Relaxed structures: Pm-3m LuPd(100) on Fm-3m NaF(100)

8 cells of LuPd(100) on 9 of NaF(100), with [01-1] along [011]; the film is strained by +0.4% and +0.4% in the plane and −0.3% along its normal. The learned potential PET-MAD placed the film on the substrate, for up to three pairs of terminations. DFT then relaxed up to 6 Å on each side of the interface, with the rest of the substrate held and the rest of the film rigid, and the same atoms of each slab alone.

The interface (72 F, 32 Lu, 72 Na and 32 Pd atoms), relaxed in r2SCAN+rVV10:
208
Lattice="9.6432 0 0 0 9.6432 0 0 0 44.8" pbc="T T F"
Na 1.608 1.605 6.995
Na 4.822 1.605 6.995
Na 8.037 1.605 6.995
F 0.002 3.213 6.959
F 3.216 3.213 6.959
F 6.431 3.213 6.959
Na 1.608 4.819 6.995
Na 4.822 4.819 6.995
Na 8.037 4.819 6.995
F 0.002 6.427 6.959
F 3.216 6.427 6.959
F 6.431 6.427 6.959
Na 1.608 8.033 6.995
Na 4.822 8.033 6.995
Na 8.037 8.033 6.995
F 0.002 9.641 6.959
F 3.216 9.641 6.959
F 6.431 9.641 6.959
Na 0.006 0.003 9.27
Na 3.22 0.003 9.27
Na 6.435 0.003 9.27
F 1.615 1.611 9.276
F 4.829 1.611 9.276
F 8.044 1.611 9.276
Na 0.006 3.217 9.27
Na 3.22 3.217 9.27
Na 6.435 3.217 9.27
F 1.615 4.825 9.276
F 4.829 4.825 9.276
F 8.044 4.825 9.276
Na 0.006 6.432 9.27
Na 3.22 6.432 9.27
Na 6.435 6.432 9.27
F 1.615 8.04 9.276
F 4.829 8.04 9.276
F 8.044 8.04 9.276
F 0 0 11.564
F 3.214 0 11.564
F 6.429 0 11.564
Na 1.607 1.607 11.564
Na 4.822 1.607 11.564
Na 8.036 1.607 11.564
F 0 3.214 11.564
F 3.214 3.214 11.564
F 6.429 3.214 11.564
Na 1.607 4.822 11.564
Na 4.822 4.822 11.564
Na 8.036 4.822 11.564
F 0 6.429 11.564
F 3.214 6.429 11.564
F 6.429 6.429 11.564
Na 1.607 8.036 11.564
Na 4.822 8.036 11.564
Na 8.036 8.036 11.564
Na 0 0 13.837
Na 3.214 0 13.837
Na 6.429 0 13.837
F 1.607 1.607 13.837
F 4.822 1.607 13.837
F 8.036 1.607 13.837
Na 0 3.214 13.837
Na 3.214 3.214 13.837
Na 6.429 3.214 13.837
F 1.607 4.822 13.837
F 4.822 4.822 13.837
F 8.036 4.822 13.837
Na 0 6.429 13.837
Na 3.214 6.429 13.837
Na 6.429 6.429 13.837
F 1.607 8.036 13.837
F 4.822 8.036 13.837
F 8.036 8.036 13.837
F 0 0 16.11
F 3.214 0 16.11
F 6.429 0 16.11
Na 1.607 1.607 16.11
Na 4.822 1.607 16.11
Na 8.036 1.607 16.11
F 0 3.214 16.11
F 3.214 3.214 16.11
F 6.429 3.214 16.11
Na 1.607 4.822 16.11
Na 4.822 4.822 16.11
Na 8.036 4.822 16.11
F 0 6.429 16.11
F 3.214 6.429 16.11
F 6.429 6.429 16.11
Na 1.607 8.036 16.11
Na 4.822 8.036 16.11
Na 8.036 8.036 16.11
F 1.591 1.592 18.416
F 4.82 1.597 18.384
F 8.044 1.592 18.418
Na 3.205 3.206 18.395
Na 6.432 3.206 18.396
Na 9.641 3.206 18.403
F 1.597 4.821 18.384
F 4.82 4.821 18.362
F 8.041 4.821 18.388
Na 3.205 6.433 18.396
Na 6.432 6.433 18.396
Na 9.641 6.432 18.407
F 1.591 8.045 18.418
F 4.82 8.042 18.388
F 8.045 8.045 18.417
Na 3.205 9.641 18.403
Na 6.431 9.642 18.407
Na 9.64 9.641 18.418
Na 4.82 4.821 20.578
Na 1.61 1.611 20.722
Na 4.811 1.561 20.653
Na 8.021 1.618 20.721
F 9.641 3.139 20.695
F 3.226 3.228 20.669
F 6.408 3.225 20.678
Na 1.56 4.813 20.653
Na 8.077 4.813 20.661
F 3.223 6.409 20.678
F 6.41 6.412 20.684
F 9.64 6.493 20.717
Na 1.616 8.023 20.722
Na 8.013 8.015 20.711
Na 4.811 8.078 20.661
F 3.138 9.642 20.694
F 6.492 9.641 20.718
F 9.621 9.625 21.041
F 4.802 1.666 22.778
F 1.665 4.805 22.778
F 7.985 4.804 22.788
F 4.801 7.984 22.788
Na 3.298 3.3 22.996
Na 6.366 3.277 23.011
Na 3.279 6.364 23.011
Na 6.375 6.376 23.024
Na 6.236 0.011 23.32
Na 0.012 6.244 23.322
Na 3.304 0.016 23.402
Na 0.017 3.311 23.4
Na 9.454 9.485 23.489
F 4.836 4.835 23.701
F 7.789 7.794 23.913
F 7.733 1.877 23.967
F 1.971 1.974 24.044
F 1.886 7.725 23.978
Lu 4.847 4.843 25.967
Lu 7.356 2.282 26.125
Lu 2.287 7.351 26.129
Lu 7.397 7.399 26.121
Lu 2.336 2.337 26.157
Lu 4.849 0.012 26.607
Lu 0.01 4.848 26.606
Lu 0.059 0.055 26.74
Pd 4.856 2.594 27.618
Pd 2.595 4.852 27.616
Pd 7.093 4.85 27.645
Pd 4.852 7.091 27.641
Pd 9.612 2.475 27.982
Pd 9.627 7.247 27.986
Pd 2.478 9.61 27.984
Pd 7.249 9.628 27.988
Lu 4.828 4.827 29.522
Lu 2.446 2.445 29.584
Lu 7.192 2.446 29.585
Lu 2.447 7.191 29.585
Lu 7.199 7.198 29.584
Lu 9.64 4.826 29.742
Lu 4.827 9.639 29.743
Lu 0.004 0.003 29.797
Pd 2.413 0.001 31.325
Pd 7.235 0.001 31.325
Pd 0.002 2.412 31.325
Pd 4.824 2.412 31.325
Pd 2.413 4.823 31.325
Pd 7.235 4.823 31.325
Pd 0.002 7.234 31.325
Pd 4.824 7.234 31.325
Lu 0.002 0.001 33.017
Lu 4.824 0.001 33.017
Lu 2.413 2.412 33.017
Lu 7.235 2.412 33.017
Lu 0.002 4.823 33.017
Lu 4.824 4.823 33.017
Lu 2.413 7.234 33.017
Lu 7.235 7.234 33.017
Pd 2.413 0 34.687
Pd 7.234 0 34.687
Pd 0.002 2.411 34.687
Pd 4.824 2.411 34.687
Pd 2.413 4.822 34.687
Pd 7.234 4.822 34.687
Pd 0.002 7.232 34.687
Pd 4.824 7.232 34.687
Lu 2.411 2.408 36.446
Lu 7.233 2.408 36.446
Lu 0 4.819 36.446
Lu 4.822 4.819 36.446
Lu 2.411 7.23 36.446
Lu 7.233 7.23 36.446
Lu 0 9.64 36.446
Lu 4.822 9.64 36.446
Pd 2.409 0 37.86
Pd 7.231 0 37.86
Pd 4.82 2.411 37.86
Pd 9.642 2.411 37.86
Pd 2.409 4.822 37.86
Pd 7.231 4.822 37.86
Pd 4.82 7.232 37.86
Pd 9.642 7.232 37.86

The strained slab of Pm-3m LuPd(100) alone (32 Lu and 32 Pd atoms), relaxed in r2SCAN+rVV10:
64
Lattice="9.6432 0 0 0 9.6432 0 0 0 25.6" pbc="T T F"
Lu 2.393 2.388 7.056
Lu 7.215 2.388 7.056
Lu 4.804 4.799 7.057
Lu 9.625 4.8 7.055
Lu 2.393 7.21 7.056
Lu 7.215 7.21 7.056
Lu 4.804 9.621 7.055
Lu 9.626 9.621 7.058
Pd 4.803 2.389 8.526
Pd 9.625 2.391 8.527
Pd 2.392 4.799 8.526
Pd 7.215 4.798 8.526
Pd 4.803 7.211 8.526
Pd 9.625 7.21 8.527
Pd 2.394 9.621 8.527
Pd 7.213 9.621 8.527
Lu 2.391 2.39 10.358
Lu 7.213 2.39 10.358
Lu 4.802 4.8 10.359
Lu 9.624 4.801 10.358
Lu 2.391 7.211 10.358
Lu 7.213 7.211 10.358
Lu 4.802 9.622 10.358
Lu 9.624 9.622 10.359
Pd 4.801 2.389 12.033
Pd 9.623 2.389 12.033
Pd 2.39 4.8 12.033
Pd 7.212 4.8 12.033
Pd 4.801 7.21 12.033
Pd 9.623 7.21 12.033
Pd 2.39 9.621 12.033
Pd 7.212 9.621 12.033
Lu 2.39 2.389 13.725
Lu 7.212 2.389 13.725
Lu 4.801 4.8 13.725
Lu 9.623 4.8 13.725
Lu 2.39 7.21 13.725
Lu 7.212 7.21 13.725
Lu 4.801 9.621 13.725
Lu 9.623 9.621 13.725
Pd 4.801 2.387 15.396
Pd 9.623 2.387 15.396
Pd 2.39 4.798 15.396
Pd 7.212 4.798 15.396
Pd 4.801 7.209 15.396
Pd 9.623 7.209 15.396
Pd 2.39 9.62 15.396
Pd 7.212 9.62 15.396
Lu 2.389 2.385 17.154
Lu 7.21 2.385 17.154
Lu 4.799 4.795 17.154
Lu 9.621 4.795 17.154
Lu 2.389 7.206 17.154
Lu 7.21 7.206 17.154
Lu 4.799 9.617 17.154
Lu 9.621 9.617 17.154
Pd 4.797 2.388 18.568
Pd 9.619 2.388 18.568
Pd 2.387 4.798 18.568
Pd 7.208 4.798 18.568
Pd 4.797 7.209 18.568
Pd 9.619 7.209 18.568
Pd 2.387 9.62 18.568
Pd 7.208 9.62 18.568

The interface (72 F, 32 Lu, 72 Na and 32 Pd atoms), relaxed in r2SCAN+rVV10:
208
Lattice="9.6432 0 0 0 9.6432 0 0 0 44.8" pbc="T T F"
Na 1.608 1.605 7.335
Na 4.822 1.605 7.335
Na 8.037 1.605 7.335
F 0.002 3.213 7.299
F 3.216 3.213 7.299
F 6.431 3.213 7.299
Na 1.608 4.819 7.335
Na 4.822 4.819 7.335
Na 8.037 4.819 7.335
F 0.002 6.427 7.299
F 3.216 6.427 7.299
F 6.431 6.427 7.299
Na 1.608 8.033 7.335
Na 4.822 8.033 7.335
Na 8.037 8.033 7.335
F 0.002 9.641 7.299
F 3.216 9.641 7.299
F 6.431 9.641 7.299
Na 0.006 0.003 9.609
Na 3.22 0.003 9.609
Na 6.435 0.003 9.609
F 1.615 1.611 9.615
F 4.829 1.611 9.615
F 8.044 1.611 9.615
Na 0.006 3.217 9.609
Na 3.22 3.217 9.609
Na 6.435 3.217 9.609
F 1.615 4.825 9.615
F 4.829 4.825 9.615
F 8.044 4.825 9.615
Na 0.006 6.432 9.609
Na 3.22 6.432 9.609
Na 6.435 6.432 9.609
F 1.615 8.04 9.615
F 4.829 8.04 9.615
F 8.044 8.04 9.615
F 0 0 11.903
F 3.214 0 11.903
F 6.429 0 11.903
Na 1.607 1.607 11.903
Na 4.822 1.607 11.903
Na 8.036 1.607 11.903
F 0 3.214 11.903
F 3.214 3.214 11.903
F 6.429 3.214 11.903
Na 1.607 4.822 11.903
Na 4.822 4.822 11.903
Na 8.036 4.822 11.903
F 0 6.429 11.903
F 3.214 6.429 11.903
F 6.429 6.429 11.903
Na 1.607 8.036 11.903
Na 4.822 8.036 11.903
Na 8.036 8.036 11.903
Na 0 0 14.176
Na 3.214 0 14.176
Na 6.429 0 14.176
F 1.607 1.607 14.176
F 4.822 1.607 14.176
F 8.036 1.607 14.176
Na 0 3.214 14.176
Na 3.214 3.214 14.176
Na 6.429 3.214 14.176
F 1.607 4.822 14.176
F 4.822 4.822 14.176
F 8.036 4.822 14.176
Na 0 6.429 14.176
Na 3.214 6.429 14.176
Na 6.429 6.429 14.176
F 1.607 8.036 14.176
F 4.822 8.036 14.176
F 8.036 8.036 14.176
F 0 0 16.449
F 3.214 0 16.449
F 6.429 0 16.449
Na 1.607 1.607 16.449
Na 4.822 1.607 16.449
Na 8.036 1.607 16.449
F 0 3.214 16.449
F 3.214 3.214 16.449
F 6.429 3.214 16.449
Na 1.607 4.822 16.449
Na 4.822 4.822 16.449
Na 8.036 4.822 16.449
F 0 6.429 16.449
F 3.214 6.429 16.449
F 6.429 6.429 16.449
Na 1.607 8.036 16.449
Na 4.822 8.036 16.449
Na 8.036 8.036 16.449
F 1.606 1.607 18.737
F 4.819 1.609 18.74
F 8.034 1.607 18.737
Na 3.212 3.213 18.74
Na 6.426 3.213 18.74
Na 9.641 3.216 18.738
F 1.608 4.82 18.74
F 4.819 4.82 18.743
F 8.031 4.82 18.741
Na 3.212 6.428 18.74
Na 6.427 6.428 18.74
Na 9.641 6.424 18.738
F 1.606 8.034 18.737
F 4.819 8.032 18.74
F 8.033 8.034 18.736
Na 3.216 9.642 18.738
Na 6.423 9.642 18.738
Na 9.641 9.642 18.735
Na 1.596 1.598 21.023
Na 4.816 1.615 21.033
Na 8.038 1.599 21.023
F 3.209 3.212 21.037
F 6.423 3.211 21.037
F 9.639 3.232 21.027
Na 1.612 4.819 21.033
Na 4.817 4.82 21.037
Na 8.02 4.819 21.034
F 3.208 6.426 21.037
F 6.424 6.427 21.036
F 9.64 6.406 21.026
Na 1.597 8.04 21.023
Na 4.816 8.023 21.034
Na 8.037 8.04 21.022
F 3.23 9.642 21.027
F 6.404 9.642 21.026
F 9.638 9.641 21.018
F 1.607 1.609 23.275
F 8.028 1.609 23.274
Na 3.202 3.204 23.329
Na 6.432 3.203 23.332
Na 9.638 3.21 23.297
F 4.816 4.818 23.308
Na 3.201 6.433 23.332
Na 6.433 6.436 23.334
Na 9.638 6.43 23.293
F 1.607 8.03 23.274
F 8.028 8.03 23.272
Na 3.208 9.64 23.297
Na 6.428 9.64 23.293
F 4.815 1.621 23.397
F 1.619 4.818 23.399
F 8.014 4.818 23.387
F 4.816 8.016 23.388
Na 9.637 9.64 23.384
Pd 4.779 2.201 25.937
Pd 2.188 4.79 25.936
Pd 7.353 4.793 25.949
Pd 4.782 7.368 25.947
Pd 9.585 2.308 26.125
Pd 9.58 7.256 26.135
Pd 2.294 9.601 26.123
Pd 7.242 9.596 26.137
Lu 4.769 4.783 27.168
Lu 2.387 2.4 27.394
Lu 7.153 2.4 27.404
Lu 2.386 7.166 27.4
Lu 7.152 7.165 27.419
Lu 9.594 4.781 27.467
Lu 4.767 9.607 27.468
Lu 9.592 9.606 27.53
Pd 4.767 2.443 29.102
Pd 2.431 4.782 29.101
Pd 7.111 4.779 29.109
Pd 4.764 7.124 29.108
Pd 9.594 2.393 29.178
Pd 9.595 7.172 29.182
Pd 2.38 9.606 29.178
Pd 7.159 9.607 29.182
Lu 2.359 2.372 30.853
Lu 7.18 2.372 30.853
Lu 4.77 4.783 30.853
Lu 9.591 4.783 30.853
Lu 2.359 7.194 30.853
Lu 7.18 7.194 30.853
Lu 4.77 9.604 30.853
Lu 9.591 9.604 30.853
Pd 4.77 2.372 32.546
Pd 9.591 2.372 32.546
Pd 2.359 4.783 32.546
Pd 7.18 4.783 32.546
Pd 4.77 7.194 32.546
Pd 9.591 7.194 32.546
Pd 2.359 9.604 32.546
Pd 7.18 9.604 32.546
Lu 2.36 2.375 34.209
Lu 7.182 2.375 34.209
Lu 4.771 4.786 34.209
Lu 9.592 4.786 34.209
Lu 2.36 7.197 34.209
Lu 7.182 7.197 34.209
Lu 4.771 9.607 34.209
Lu 9.592 9.607 34.209
Pd 4.77 2.371 35.996
Pd 9.592 2.371 35.996
Pd 2.36 4.781 35.996
Pd 7.181 4.781 35.996
Pd 4.77 7.192 35.996
Pd 9.592 7.192 35.996
Pd 2.36 9.603 35.996
Pd 7.181 9.603 35.996
Lu 2.364 2.374 37.533
Lu 7.185 2.374 37.533
Lu 4.775 4.784 37.533
Lu 9.596 4.784 37.533
Lu 2.364 7.195 37.533
Lu 7.185 7.195 37.533
Lu 4.775 9.606 37.533
Lu 9.596 9.606 37.533

The strained slab of Pm-3m LuPd(100) alone (32 Lu and 32 Pd atoms), relaxed in r2SCAN+rVV10:
64
Lattice="9.6432 0 0 0 9.6432 0 0 0 25.6" pbc="T T F"
Pd 4.759 2.39 7.084
Pd 9.598 2.35 7.081
Pd 2.376 4.773 7.083
Pd 7.158 4.79 7.081
Pd 4.774 7.174 7.081
Pd 9.58 7.213 7.084
Pd 2.336 9.613 7.082
Pd 7.197 9.595 7.083
Lu 7.178 2.371 8.431
Lu 9.588 4.78 8.419
Lu 2.357 7.192 8.431
Lu 4.767 9.602 8.419
Lu 2.356 2.371 8.457
Lu 4.767 4.782 8.458
Lu 7.177 7.191 8.456
Lu 9.588 9.603 8.458
Pd 4.774 2.363 10.184
Pd 9.583 2.378 10.184
Pd 2.349 4.789 10.184
Pd 7.186 4.775 10.185
Pd 4.761 7.2 10.185
Pd 9.593 7.185 10.183
Pd 2.364 9.598 10.183
Pd 7.171 9.607 10.184
Lu 2.357 2.371 11.883
Lu 7.178 2.371 11.883
Lu 4.767 4.782 11.883
Lu 9.589 4.782 11.883
Lu 2.357 7.192 11.883
Lu 7.178 7.192 11.883
Lu 4.767 9.603 11.883
Lu 9.589 9.603 11.883
Pd 4.767 2.371 13.575
Pd 9.589 2.371 13.575
Pd 2.357 4.782 13.575
Pd 7.178 4.782 13.575
Pd 4.767 7.192 13.575
Pd 9.589 7.192 13.575
Pd 2.357 9.603 13.575
Pd 7.178 9.603 13.575
Lu 2.358 2.374 15.239
Lu 7.179 2.374 15.239
Lu 4.769 4.785 15.239
Lu 9.59 4.785 15.239
Lu 2.358 7.195 15.239
Lu 7.179 7.195 15.239
Lu 4.769 9.606 15.239
Lu 9.59 9.606 15.239
Pd 4.768 2.369 17.026
Pd 9.59 2.369 17.026
Pd 2.357 4.78 17.026
Pd 7.179 4.78 17.026
Pd 4.768 7.191 17.026
Pd 9.59 7.191 17.026
Pd 2.357 9.602 17.026
Pd 7.179 9.602 17.026
Lu 2.361 2.372 18.562
Lu 7.183 2.372 18.562
Lu 4.772 4.783 18.562
Lu 9.594 4.783 18.562
Lu 2.361 7.194 18.562
Lu 7.183 7.194 18.562
Lu 4.772 9.605 18.562
Lu 9.594 9.605 18.562
